Relaxed structures: R3m NiS(11-20) on C2 Ni5Ge3(001)

4 cells of NiS(11-20) on 2 of Ni5Ge3(001), with [0001] along [1-10]; the film is strained by +4.0% and +0.4% in the plane and −1.4% along its normal. The learned potential PET-MAD placed the film on the substrate, for up to three pairs of terminations. DFT then relaxed up to 6 Å on each side of the interface, with the rest of the substrate held and the rest of the film rigid, and the same atoms of each slab alone.

The interface (36 Ge, 96 Ni and 36 S atoms), relaxed in r2SCAN+rVV10:
168
Lattice="6.2984 0 0 -0.7408 11.3045 0 0 0 43.2" pbc="T T F"
Ge 2.402 3.809 7.052
Ge 5.181 9.461 7.052
Ni 2.72 1.486 7.534
Ni 5.499 7.139 7.534
Ge 5.741 4.861 7.943
Ge 2.221 10.513 7.943
Ge 4.976 1.217 7.999
Ni 0.429 2.753 7.969
Ge 1.456 6.869 7.999
Ni 3.208 8.405 7.969
Ni 0.754 0.109 8.056
Ni 3.533 5.761 8.056
Ni 4.097 3.3 8.617
Ni 0.578 8.953 8.617
Ni 1.604 4.721 9.14
Ni 4.382 10.373 9.14
Ge 1.971 2.173 9.589
Ge 4.749 7.825 9.589
Ni 6.051 1.236 10.211
Ni 5.879 3.816 10.226
Ni 2.532 6.888 10.211
Ni 2.359 9.469 10.226
Ge 3.748 4.843 10.495
Ge 0.228 10.495 10.495
Ni 3.942 2.45 11.015
Ni 0.423 8.102 11.015
Ge 4.129 0.034 11.152
Ge 0.61 5.686 11.152
Ni 1.787 3.659 11.403
Ni 4.566 9.311 11.403
Ni 1.953 1.037 11.684
Ni 4.732 6.689 11.684
Ge 6.042 2.53 12.246
Ge 2.522 8.182 12.246
Ni 2.833 5.555 12.793
Ni -0.686 11.207 12.793
Ni 4.077 1.164 13.148
Ni 0.558 6.816 13.148
Ge 2.95 3.19 13.324
Ge -0.569 8.843 13.324
Ni 0.81 4.333 13.579
Ni 3.589 9.985 13.579
Ge 4.956 5.483 13.852
Ge 1.437 11.135 13.852
Ni 1.051 1.856 14.068
Ni 3.83 7.508 14.068
Ni 5.075 3.137 14.382
Ni 1.556 8.789 14.382
Ge 5.412 0.484 14.941
Ge 1.892 6.136 14.941
Ni 3.179 1.956 15.501
Ni -0.341 7.608 15.501
Ni -0.194 5.002 15.814
Ni 2.585 10.655 15.814
Ge 1.126 3.098 16.031
Ge 3.905 8.75 16.031
Ni 1.208 0.659 16.303
Ni 3.987 6.311 16.303
Ge 4.068 3.886 16.558
Ge 0.549 9.539 16.558
Ni 5.39 1.981 16.734
Ni 1.87 7.634 16.734
Ni 1.998 5.035 17.09
Ni 4.777 10.687 17.09
Ge 3.315 0.83 17.627
Ge -0.204 6.514 17.606
Ni 0.15 3.783 18.199
Ni 2.909 9.46 18.189
Ni 4.194 5.105 18.476
Ni 0.668 10.718 18.527
Ge 0.177 1.396 18.691
Ge 3.018 7.121 18.694
Ni 4.414 2.632 19.08
Ni 0.898 8.271 19.109
Ge 2.293 3.842 19.3
Ge 5.049 9.463 19.349
Ni 1.067 5.805 19.399
Ni 4.528 0.125 19.497
Ni 2.278 1.538 19.665
Ni 5.148 7.091 19.755
Ge 5.452 4.458 20.33
Ge 1.891 9.95 20.44
Ni 3.263 5.752 20.691
Ni 0.533 0.075 20.823
Ge 4.946 1.465 21.323
Ni 3.386 3.239 21.41
Ge 1.192 7.001 21.397
Ni -0.161 8.869 21.503
Ni 1.264 4.566 21.601
Ni 3.982 10.103 21.671
Ni 2.918 0.515 21.777
Ge 1.28 2.166 21.826
Ge 4.045 7.756 21.756
Ni 5.484 5.983 22.143
Ni 5.616 3.379 22.525
Ni 2.147 8.647 22.815
Ni 2.87 6.247 23.13
S 5.485 10.044 23.326
S 3.612 4.226 23.371
Ni 4.927 0.502 23.535
Ni 1.139 0.559 23.534
S 0.518 4.887 23.65
S 2.263 10.694 23.626
Ni 4.973 5.59 24.577
S 2.967 7.672 24.848
S 1.754 1.866 25.16
S 4.968 1.882 25.155
S -0.177 7.438 25.174
Ni 3.326 3.502 25.446
Ni 4.703 9.171 25.421
Ni 1.52 9.321 25.392
Ni 0.27 3.559 25.462
Ni 1.473 7.051 26.634
S -0.118 10.384 26.625
Ni 3.419 1.341 26.73
Ni 0.231 1.382 26.734
S 4.901 4.748 26.673
S 1.797 4.754 26.673
S 3.065 10.379 26.689
Ni 4.652 6.999 26.776
Ni 0.319 3.599 27.928
Ni 3.398 3.594 27.901
Ni 1.529 9.241 27.882
Ni 4.661 9.25 27.898
S 2.973 7.529 28.199
S 1.75 1.886 28.263
S 4.899 1.95 28.282
S -0.151 7.628 28.291
S 0.774 4.732 29.785
S 3.923 4.732 29.785
S 1.978 10.384 29.785
S 5.127 10.384 29.785
Ni 1.28 0.781 30.127
Ni 4.43 0.781 30.127
Ni 2.485 6.434 30.127
Ni 5.634 6.434 30.127
S 2.811 1.924 31.353
S 5.96 1.924 31.353
Ni 2.413 4.205 31.352
Ni 5.562 4.205 31.352
S 0.866 7.577 31.353
S 4.016 7.577 31.353
Ni 0.468 9.857 31.352
Ni 3.617 9.857 31.352
Ni 1.233 0.775 32.571
Ni 4.382 0.775 32.571
Ni 2.437 6.427 32.571
Ni 5.587 6.427 32.571
S 0.865 4.715 32.887
S 4.014 4.715 32.887
S 2.069 10.367 32.887
S 5.218 10.367 32.887
S 1.242 1.716 34.596
S 4.391 1.716 34.596
S 2.446 7.368 34.596
S 5.596 7.368 34.596
Ni 0.979 3.806 34.864
Ni 4.128 3.806 34.864
Ni 2.183 9.458 34.864
Ni 5.332 9.458 34.864
Ni 2.836 0.507 35.416
Ni 5.986 0.507 35.416
Ni 0.891 6.159 35.416
Ni 4.041 6.159 35.416
S 2.502 4.711 36.165
S 5.651 4.711 36.165
S 0.557 10.363 36.165
S 3.706 10.363 36.165

The slab of C2 Ni5Ge3(001) alone (36 Ge and 60 Ni atoms), relaxed in r2SCAN+rVV10:
96
Lattice="6.2984 0 0 -0.7408 11.3045 0 0 0 28.8" pbc="T T F"
Ge 2.402 3.809 6.762
Ge 5.181 9.461 6.762
Ni 2.72 1.486 7.244
Ni 5.499 7.139 7.244
Ge 4.976 1.217 7.709
Ni 0.429 2.753 7.678
Ge 5.741 4.861 7.653
Ge 1.456 6.869 7.709
Ni 3.208 8.405 7.678
Ge 2.221 10.513 7.653
Ni 0.754 0.109 7.766
Ni 3.533 5.761 7.766
Ni 4.097 3.3 8.327
Ni 0.578 8.953 8.327
Ni 1.604 4.721 8.85
Ni 4.382 10.373 8.85
Ge 1.971 2.173 9.299
Ge 4.749 7.825 9.299
Ni 6.051 1.236 9.921
Ni 5.879 3.816 9.936
Ni 2.532 6.888 9.921
Ni 2.359 9.469 9.936
Ge 3.748 4.843 10.204
Ge 0.228 10.495 10.204
Ni 3.942 2.45 10.725
Ni 0.423 8.102 10.725
Ge 4.129 0.034 10.862
Ge 0.61 5.686 10.862
Ni 1.787 3.659 11.113
Ni 4.566 9.311 11.113
Ni 1.953 1.037 11.394
Ni 4.732 6.689 11.394
Ge 6.042 2.53 11.956
Ge 2.522 8.182 11.956
Ni 2.833 5.555 12.502
Ni -0.686 11.207 12.502
Ni 4.077 1.164 12.858
Ni 0.558 6.816 12.858
Ge 2.95 3.19 13.034
Ge -0.569 8.843 13.034
Ni 0.81 4.333 13.289
Ni 3.589 9.985 13.289
Ge 4.956 5.483 13.562
Ge 1.437 11.135 13.562
Ni 1.051 1.856 13.778
Ni 3.83 7.508 13.778
Ni 5.075 3.137 14.091
Ni 1.556 8.789 14.091
Ge 5.412 0.484 14.651
Ge 1.892 6.136 14.651
Ni 3.179 1.956 15.211
Ni -0.341 7.608 15.211
Ni -0.194 5.002 15.524
Ni 2.585 10.655 15.524
Ge 1.126 3.098 15.741
Ge 3.905 8.75 15.741
Ni 1.208 0.659 16.013
Ni 3.987 6.311 16.013
Ge 4.068 3.886 16.268
Ge 0.549 9.539 16.268
Ni 5.39 1.981 16.444
Ni 1.87 7.634 16.444
Ni 1.998 5.035 16.8
Ni 4.777 10.687 16.8
Ge 3.318 0.815 17.344
Ge -0.202 6.466 17.344
Ni 0.13 3.847 17.919
Ni 2.909 9.499 17.919
Ni 4.148 5.134 18.191
Ni 0.628 10.786 18.191
Ge 0.143 1.467 18.48
Ge 2.922 7.119 18.481
Ni 4.336 2.663 18.619
Ni 0.816 8.315 18.619
Ge 2.251 3.861 19.062
Ge 5.029 9.513 19.062
Ni 4.544 0.241 19.266
Ni 1.025 5.893 19.266
Ni 2.282 1.494 19.385
Ni 5.061 7.146 19.385
Ge 5.378 4.36 20.041
Ge 1.858 10.012 20.041
Ni 0.551 0.076 20.524
Ni 3.33 5.728 20.524
Ni 3.451 3.013 20.975
Ni -0.068 8.665 20.975
Ni 1.358 4.455 21.254
Ni 4.137 10.107 21.254
Ge 4.951 1.186 21.483
Ge 1.431 6.838 21.484
Ni 2.857 0.337 21.602
Ni 5.636 5.989 21.603
Ge 1.375 2.111 21.676
Ge 4.154 7.763 21.676
Ni 5.706 3.279 21.996
Ni 2.186 8.931 21.997

The strained slab of R3m NiS(11-20) alone (36 Ni and 36 S atoms), relaxed in r2SCAN+rVV10:
72
Lattice="6.2984 0 0 -0.7408 11.3045 0 0 0 25.92" pbc="T T F"
S 0.079 4.661 6.618
S 3.228 4.661 6.618
S 1.282 10.313 6.618
S 4.431 10.313 6.618
Ni 0.431 0.136 7.569
Ni 3.581 0.137 7.568
Ni 1.637 5.789 7.568
Ni 4.786 5.789 7.568
S 1.94 1.79 8.161
S 5.089 1.79 8.161
S -0.002 7.441 8.161
S 3.147 7.44 8.161
Ni 0.144 3.672 8.589
Ni 3.294 3.672 8.589
Ni 1.346 9.325 8.589
Ni 4.496 9.325 8.589
Ni 0.291 1.399 9.829
Ni 3.44 1.399 9.829
S 1.716 4.767 9.752
S 4.865 4.767 9.752
Ni 1.497 7.051 9.829
Ni 4.646 7.051 9.829
S -0.231 10.42 9.751
S 2.918 10.42 9.751
Ni 0.293 3.612 11.022
Ni 3.442 3.611 11.022
Ni 1.497 9.263 11.022
Ni 4.646 9.263 11.022
S 1.769 1.915 11.354
S 4.918 1.915 11.354
S -0.175 7.567 11.354
S 2.974 7.567 11.354
S 0.783 4.727 12.891
S 3.932 4.727 12.891
S 1.987 10.38 12.891
S 5.136 10.38 12.891
Ni 1.29 0.776 13.232
Ni 4.439 0.776 13.232
Ni 2.494 6.429 13.232
Ni 5.643 6.429 13.232
S 2.821 1.919 14.459
S 5.97 1.919 14.459
Ni 2.422 4.2 14.457
Ni 5.571 4.2 14.457
S 0.875 7.572 14.459
S 4.025 7.572 14.459
Ni 0.477 9.853 14.457
Ni 3.626 9.853 14.457
Ni 1.242 0.77 15.677
Ni 4.392 0.77 15.677
Ni 2.447 6.422 15.677
Ni 5.596 6.422 15.677
S 0.874 4.71 15.992
S 4.023 4.71 15.992
S 2.078 10.362 15.992
S 5.228 10.362 15.992
S 1.252 1.711 17.702
S 4.401 1.711 17.702
S 2.456 7.363 17.702
S 5.605 7.363 17.702
Ni 0.988 3.801 17.97
Ni 4.137 3.801 17.97
Ni 2.192 9.453 17.97
Ni 5.341 9.453 17.97
Ni 2.846 0.502 18.522
Ni 5.995 0.502 18.522
Ni 0.901 6.154 18.522
Ni 4.05 6.154 18.522
S 2.511 4.706 19.271
S 5.66 4.706 19.271
S 0.566 10.358 19.271
S 3.715 10.358 19.271

The interface (36 Ge, 96 Ni and 36 S atoms), relaxed in r2SCAN+rVV10:
168
Lattice="6.2984 0 0 -0.7408 11.3045 0 0 0 43.2" pbc="T T F"
Ge 2.402 3.809 7.086
Ge 5.181 9.461 7.086
Ni 2.72 1.486 7.568
Ni 5.499 7.139 7.568
Ge 4.976 1.217 8.033
Ni 0.429 2.753 8.003
Ge 5.741 4.861 7.977
Ge 1.456 6.869 8.033
Ni 3.208 8.405 8.003
Ge 2.221 10.513 7.977
Ni 0.754 0.109 8.09
Ni 3.533 5.761 8.09
Ni 4.097 3.3 8.651
Ni 0.578 8.953 8.651
Ni 1.604 4.721 9.174
Ni 4.382 10.373 9.174
Ge 1.971 2.173 9.623
Ge 4.749 7.825 9.623
Ni 6.051 1.236 10.245
Ni 2.532 6.888 10.245
Ni 5.879 3.816 10.26
Ni 2.359 9.469 10.26
Ge 3.748 4.843 10.528
Ge 0.228 10.495 10.528
Ni 3.942 2.45 11.049
Ni 0.423 8.102 11.049
Ge 4.129 0.034 11.186
Ge 0.61 5.686 11.186
Ni 1.787 3.659 11.437
Ni 4.566 9.311 11.437
Ni 1.953 1.037 11.718
Ni 4.732 6.689 11.718
Ge 6.042 2.53 12.28
Ge 2.522 8.182 12.28
Ni 2.833 5.555 12.826
Ni -0.686 11.207 12.826
Ni 4.077 1.164 13.182
Ni 0.558 6.816 13.182
Ge 2.95 3.19 13.358
Ge -0.569 8.843 13.358
Ni 0.81 4.333 13.613
Ni 3.589 9.985 13.613
Ge 4.956 5.483 13.886
Ge 1.437 11.135 13.886
Ni 1.051 1.856 14.102
Ni 3.83 7.508 14.102
Ni 5.075 3.137 14.416
Ni 1.556 8.789 14.416
Ge 5.412 0.484 14.975
Ge 1.892 6.136 14.975
Ni 3.179 1.956 15.535
Ni -0.341 7.608 15.535
Ni -0.194 5.002 15.848
Ni 2.585 10.655 15.848
Ge 1.126 3.098 16.064
Ge 3.905 8.75 16.064
Ni 1.208 0.659 16.337
Ni 3.987 6.311 16.337
Ge 4.068 3.886 16.592
Ge 0.549 9.539 16.592
Ni 5.39 1.981 16.768
Ni 1.87 7.634 16.768
Ni 1.998 5.035 17.124
Ni 4.777 10.687 17.124
Ge 3.293 0.847 17.642
Ge -0.184 6.49 17.669
Ni 0.146 3.783 18.222
Ni 2.939 9.429 18.224
Ni 4.181 5.106 18.53
Ni 0.699 10.739 18.542
Ge 0.213 1.434 18.712
Ge 2.948 7.071 18.751
Ni 4.347 2.614 19.023
Ni 0.913 8.264 19.164
Ge 2.277 3.842 19.342
Ge 5.082 9.502 19.357
Ni 4.548 0.142 19.453
Ni 0.951 5.75 19.602
Ni 5.084 7.186 19.735
Ni 2.325 1.472 19.813
Ge 5.431 4.252 20.321
Ge 1.998 10.049 20.363
Ni 0.371 0.176 20.736
Ni 3.248 5.765 20.762
Ge 4.563 1.333 21.452
Ni 3.296 3.289 21.485
Ge 1.267 7.042 21.499
Ni -0.086 9.022 21.507
Ni 4.002 10.315 21.749
Ge 1.213 2.191 21.777
Ni 5.561 5.904 21.833
Ge 4.216 7.839 21.848
Ni 2.355 0.194 22.16
Ni 1.4 4.67 22.168
Ni 5.585 3.214 22.431
Ni 2.191 8.91 22.506
Ni 2.952 6.453 23.194
S 0.405 10.042 23.438
S 3.12 4.286 23.481
S -0.144 4.983 23.746
Ni 0.535 1.019 23.753
Ni 3.959 0.996 23.805
S 3.542 10.155 23.9
Ni 5.274 6.972 23.976
Ni 1.371 3.658 24.708
Ni 4.877 3.62 24.826
Ni 1.993 8.979 24.939
S 2.144 1.59 25.034
Ni 5.145 9.104 25.029
S 5.35 1.599 25.247
S 3.444 7.32 25.159
S 0.323 7.629 25.471
S 1.595 4.618 26.71
S 4.751 4.612 26.754
S 2.581 10.198 26.808
S -0.554 10.29 26.794
Ni 1.895 0.632 27.082
Ni 3.172 6.247 27.102
Ni 5.013 0.607 27.164
Ni 0.045 6.279 27.161
S 0.319 1.78 28.32
S 3.445 1.777 28.302
Ni 3.151 4.039 28.304
Ni 0.006 4.053 28.315
S 1.547 7.418 28.394
S 4.668 7.412 28.35
Ni 1.107 9.714 28.378
Ni 4.272 9.686 28.368
Ni 1.951 0.623 29.58
Ni 5.1 0.623 29.58
Ni 0.006 6.276 29.58
Ni 3.155 6.276 29.58
S 1.446 4.575 29.917
S 4.595 4.575 29.917
S -0.499 10.228 29.917
S 2.65 10.228 29.917
S 2.417 1.752 31.456
S 5.566 1.752 31.456
S 0.472 7.404 31.456
S 3.621 7.404 31.456
Ni 0.931 3.426 31.791
Ni 4.08 3.426 31.791
Ni 2.135 9.079 31.791
Ni 5.284 9.079 31.791
Ni 0.954 1.232 33.014
Ni 4.104 1.232 33.014
S 2.397 4.595 32.988
S 5.546 4.595 32.988
Ni 2.158 6.884 33.014
Ni 5.308 6.884 33.014
S 0.452 10.247 32.988
S 3.601 10.247 32.988
Ni 0.817 3.556 34.247
Ni 3.966 3.556 34.247
Ni 2.021 9.209 34.247
Ni 5.17 9.209 34.247
S 2.603 1.736 34.666
S 5.752 1.736 34.666
S 0.658 7.388 34.666
S 3.807 7.388 34.666
Ni 1.059 0.345 35.519
Ni 4.208 0.345 35.519
Ni 2.263 5.998 35.519
Ni 5.412 5.998 35.519
S 0.707 4.678 36.152
S 3.856 4.678 36.152
S 1.911 10.33 36.152
S 5.06 10.33 36.152

The strained slab of R3m NiS(11-20) alone (36 Ni and 36 S atoms), relaxed in r2SCAN+rVV10:
72
Lattice="6.2984 0 0 -0.7408 11.3045 0 0 0 25.92" pbc="T T F"
S 0.264 4.844 6.584
S 0.698 10.116 6.815
S 3.864 10.15 6.827
S 3.397 4.537 6.856
Ni 2.014 6.151 7.427
Ni 5.01 6.193 7.367
Ni -0.008 0.191 7.774
Ni 3.149 0.206 7.831
Ni 5.148 3.787 7.946
Ni 1.561 3.774 7.966
Ni 2.155 8.941 7.971
Ni 5.338 8.924 7.951
S 1.589 1.619 8.258
S 4.776 1.626 8.266
S 0.403 7.323 8.404
S 3.559 7.395 8.467
S -0.614 10.214 9.906
S 2.529 10.231 9.896
S 1.654 4.587 9.968
S 4.84 4.593 9.959
Ni 1.746 0.602 10.283
Ni 4.907 0.599 10.289
Ni 0.057 6.247 10.339
Ni 3.203 6.24 10.335
S 0.237 1.761 11.492
S 3.382 1.764 11.473
Ni 0.016 4.022 11.515
Ni 3.175 4.018 11.485
S 1.53 7.426 11.546
Ni 1.097 9.698 11.516
Ni 4.251 9.692 11.524
S 4.678 7.421 11.557
Ni 1.933 0.624 12.757
Ni 5.082 0.624 12.757
Ni -0.012 6.277 12.757
Ni 3.137 6.277 12.757
S 1.428 4.576 13.094
S 4.577 4.576 13.094
S -0.517 10.229 13.094
S 2.632 10.229 13.094
S 2.399 1.752 14.633
S 5.548 1.752 14.633
S 0.454 7.405 14.633
S 3.603 7.405 14.633
Ni 0.913 3.427 14.968
Ni 4.062 3.427 14.968
Ni 2.117 9.079 14.968
Ni 5.266 9.079 14.968
Ni 0.936 1.233 16.191
Ni 4.086 1.233 16.191
S 2.379 4.596 16.165
S 5.529 4.596 16.165
Ni 2.141 6.885 16.191
Ni 5.29 6.885 16.191
S 0.434 10.248 16.165
S 3.584 10.248 16.165
Ni 0.799 3.557 17.424
Ni 3.948 3.557 17.424
Ni 2.003 9.209 17.424
Ni 5.152 9.209 17.424
S 2.585 1.737 17.843
S 5.734 1.737 17.843
S 0.64 7.389 17.843
S 3.789 7.389 17.843
Ni 1.041 0.346 18.696
Ni 4.19 0.346 18.696
Ni 2.245 5.998 18.696
Ni 5.394 5.998 18.696
S 0.689 4.678 19.329
S 3.838 4.678 19.329
S 1.893 10.331 19.329
S 5.042 10.331 19.329

The interface (36 Ge, 96 Ni and 36 S atoms), relaxed in r2SCAN+rVV10:
168
Lattice="6.2984 0 0 -0.7408 11.3045 0 0 0 43.2" pbc="T T F"
Ge 2.402 3.809 7.109
Ge 5.181 9.461 7.109
Ni 2.72 1.486 7.591
Ni 5.499 7.139 7.591
Ni 0.429 2.753 8.026
Ge 5.741 4.861 8
Ni 3.208 8.405 8.026
Ge 2.221 10.513 8
Ni 0.754 0.109 8.113
Ge 4.976 1.217 8.056
Ni 3.533 5.761 8.113
Ge 1.456 6.869 8.056
Ni 4.097 3.3 8.674
Ni 0.578 8.953 8.674
Ni 1.604 4.721 9.197
Ni 4.382 10.373 9.197
Ge 1.971 2.173 9.646
Ge 4.749 7.825 9.646
Ni 6.051 1.236 10.268
Ni 5.879 3.816 10.283
Ni 2.532 6.888 10.268
Ni 2.359 9.469 10.283
Ge 3.748 4.843 10.552
Ge 0.228 10.495 10.552
Ni 3.942 2.45 11.072
Ni 0.423 8.102 11.072
Ge 4.129 0.034 11.209
Ge 0.61 5.686 11.209
Ni 1.787 3.659 11.46
Ni 4.566 9.311 11.46
Ni 1.953 1.037 11.741
Ni 4.732 6.689 11.741
Ge 6.042 2.53 12.303
Ge 2.522 8.182 12.303
Ni 2.833 5.555 12.85
Ni -0.686 11.207 12.85
Ni 4.077 1.164 13.206
Ni 0.558 6.816 13.206
Ge 2.95 3.19 13.381
Ge -0.569 8.843 13.381
Ni 0.81 4.333 13.636
Ni 3.589 9.985 13.636
Ge 4.956 5.483 13.909
Ge 1.437 11.135 13.909
Ni 1.051 1.856 14.125
Ni 3.83 7.508 14.125
Ni 5.075 3.137 14.439
Ni 1.556 8.789 14.439
Ge 5.412 0.484 14.998
Ge 1.892 6.136 14.998
Ni 3.179 1.956 15.558
Ni -0.341 7.608 15.558
Ni -0.194 5.002 15.871
Ni 2.585 10.655 15.871
Ge 1.126 3.098 16.088
Ge 3.905 8.75 16.088
Ni 1.208 0.659 16.36
Ni 3.987 6.311 16.36
Ge 4.068 3.886 16.615
Ge 0.549 9.539 16.615
Ni 5.39 1.981 16.791
Ni 1.87 7.634 16.791
Ni 1.998 5.035 17.147
Ni 4.777 10.687 17.147
Ge 3.29 0.831 17.676
Ge -0.239 6.496 17.688
Ni 0.077 3.857 18.214
Ni 2.882 9.498 18.248
Ni 0.6 10.779 18.546
Ni 4.073 5.129 18.597
Ge 0.23 1.508 18.776
Ge 3.037 7.193 18.811
Ni 4.356 2.653 19.043
Ni 0.848 8.329 19.107
Ge 2.199 3.758 19.311
Ni 1.169 5.835 19.403
Ge 5.024 9.442 19.395
Ni 4.614 0.165 19.453
Ni 2.375 1.402 19.86
Ni 5.176 7.062 19.88
Ge 5.431 4.437 20.346
Ge 1.833 10.117 20.393
Ni 0.392 0.198 20.845
Ni 3.222 5.85 20.992
Ni 3.352 3.294 21.333
Ge 4.631 1.343 21.437
Ge 1.118 7.059 21.369
Ni -0.129 9.053 21.536
Ni 1.148 4.562 21.55
Ni 3.855 10.145 21.56
Ge 1.26 2.188 21.833
Ge 4.125 7.839 21.933
Ni 5.447 5.927 22.222
Ni 2.529 0.248 22.3
Ni 5.579 3.201 22.617
Ni 2.099 8.732 22.77
S 3.789 4.574 23.04
S 0.282 10.246 23.444
S 0.735 4.776 23.713
S 3.402 10.436 23.689
Ni 4.232 1.283 23.818
Ni 0.653 1.163 23.876
Ni 3.714 6.655 23.97
Ni -0.017 6.633 24.418
S 1.849 7.628 24.764
S 2.408 2.205 24.931
Ni 5.234 4.305 24.932
Ni 2.722 4.389 24.88
S 4.877 7.971 25.148
Ni 1.866 9.951 25.214
Ni 5.062 10.116 25.179
S 5.545 2.123 25.296
Ni 1.038 1.214 26.336
Ni 3.752 1.18 26.314
Ni 1.201 6.42 26.646
Ni 4.576 6.444 26.627
S 0.324 10.372 26.695
S 3.457 10.383 26.702
S 5.961 4.896 26.884
S 2.786 5.043 26.893
S 0.822 2.122 28.287
S 3.923 2.124 28.276
S 1.853 7.724 28.315
S 5.015 7.702 28.364
Ni 2.354 3.75 28.671
Ni 5.503 3.75 28.671
Ni 0.409 9.402 28.671
Ni 3.558 9.402 28.671
Ni 2.282 1.522 29.896
Ni 5.431 1.522 29.896
S 0.736 4.893 29.898
S 3.885 4.893 29.898
Ni 0.337 7.174 29.896
Ni 3.486 7.174 29.896
S 1.94 10.545 29.898
S 5.089 10.545 29.898
Ni 2.354 3.746 31.125
Ni 5.503 3.746 31.125
Ni 0.409 9.399 31.125
Ni 3.558 9.399 31.125
S 0.644 2.046 31.462
S 3.793 2.046 31.462
S 1.848 7.699 31.462
S 4.998 7.699 31.462
S 2.228 4.781 32.989
S 5.377 4.781 32.989
S 0.283 10.433 32.989
S 3.432 10.433 32.989
Ni 0.801 1.169 33.385
Ni 3.951 1.169 33.385
Ni 2.006 6.821 33.385
Ni 5.155 6.821 33.385
Ni 0.631 4.794 34.47
Ni 3.781 4.794 34.47
Ni 1.836 10.446 34.47
Ni 4.985 10.446 34.47
S 0.745 2.657 34.93
S 3.894 2.657 34.93
S 1.949 8.309 34.93
S 5.098 8.309 34.93
Ni 2.339 1.361 35.528
Ni 5.488 1.361 35.528
Ni 0.394 7.014 35.528
Ni 3.543 7.014 35.528
S 2.018 5.538 36.134
S 5.167 5.538 36.134
S 0.072 11.191 36.134
S 3.222 11.191 36.134

The strained slab of R3m NiS(11-20) alone (36 Ni and 36 S atoms), relaxed in r2SCAN+rVV10:
72
Lattice="6.2984 0 0 -0.7408 11.3045 0 0 0 25.6" pbc="T T F"
S 2.183 5.401 6.587
S 5.332 5.401 6.587
S 0.238 11.053 6.587
S 3.387 11.053 6.587
Ni 2.478 1.282 7.151
Ni 5.627 1.282 7.151
Ni 0.533 6.934 7.151
Ni 3.682 6.934 7.151
S 0.874 2.599 7.711
S 4.024 2.599 7.711
S 2.079 8.251 7.711
S 5.228 8.251 7.711
Ni 0.712 4.73 8.205
Ni 3.861 4.73 8.205
Ni 1.916 10.383 8.205
Ni 5.066 10.383 8.205
Ni 0.954 1.155 9.293
Ni 4.103 1.155 9.293
Ni 2.158 6.808 9.293
Ni 5.307 6.808 9.293
S 2.308 4.766 9.709
S 5.458 4.766 9.709
S 0.363 10.419 9.709
S 3.513 10.419 9.709
S 0.809 2.066 11.197
S 3.959 2.066 11.197
S 2.014 7.719 11.197
S 5.163 7.719 11.197
Ni 2.374 3.707 11.567
Ni 5.523 3.707 11.567
Ni 0.429 9.359 11.567
Ni 3.578 9.359 11.567
Ni 2.302 1.479 12.792
Ni 5.451 1.479 12.792
S 0.755 4.85 12.794
S 3.905 4.85 12.794
Ni 0.357 7.131 12.792
Ni 3.506 7.131 12.792
S 1.96 10.502 12.794
S 5.109 10.502 12.794
Ni 2.374 3.703 14.021
Ni 5.523 3.703 14.021
Ni 0.429 9.356 14.021
Ni 3.578 9.356 14.021
S 0.664 2.003 14.358
S 3.813 2.003 14.358
S 1.868 7.655 14.358
S 5.018 7.655 14.358
S 2.248 4.738 15.885
S 5.397 4.738 15.885
S 0.303 10.39 15.885
S 3.452 10.39 15.885
Ni 0.821 1.126 16.281
Ni 3.971 1.126 16.281
Ni 2.026 6.778 16.281
Ni 5.175 6.778 16.281
Ni 0.651 4.751 17.366
Ni 3.801 4.751 17.366
Ni 1.856 10.403 17.366
Ni 5.005 10.403 17.366
S 0.765 2.614 17.826
S 3.914 2.614 17.826
S 1.969 8.266 17.826
S 5.118 8.266 17.826
Ni 2.359 1.318 18.425
Ni 5.508 1.318 18.425
Ni 0.414 6.971 18.425
Ni 3.563 6.971 18.425
S 2.037 5.495 19.03
S 5.186 5.495 19.03
S 0.092 11.148 19.03
S 3.241 11.148 19.03
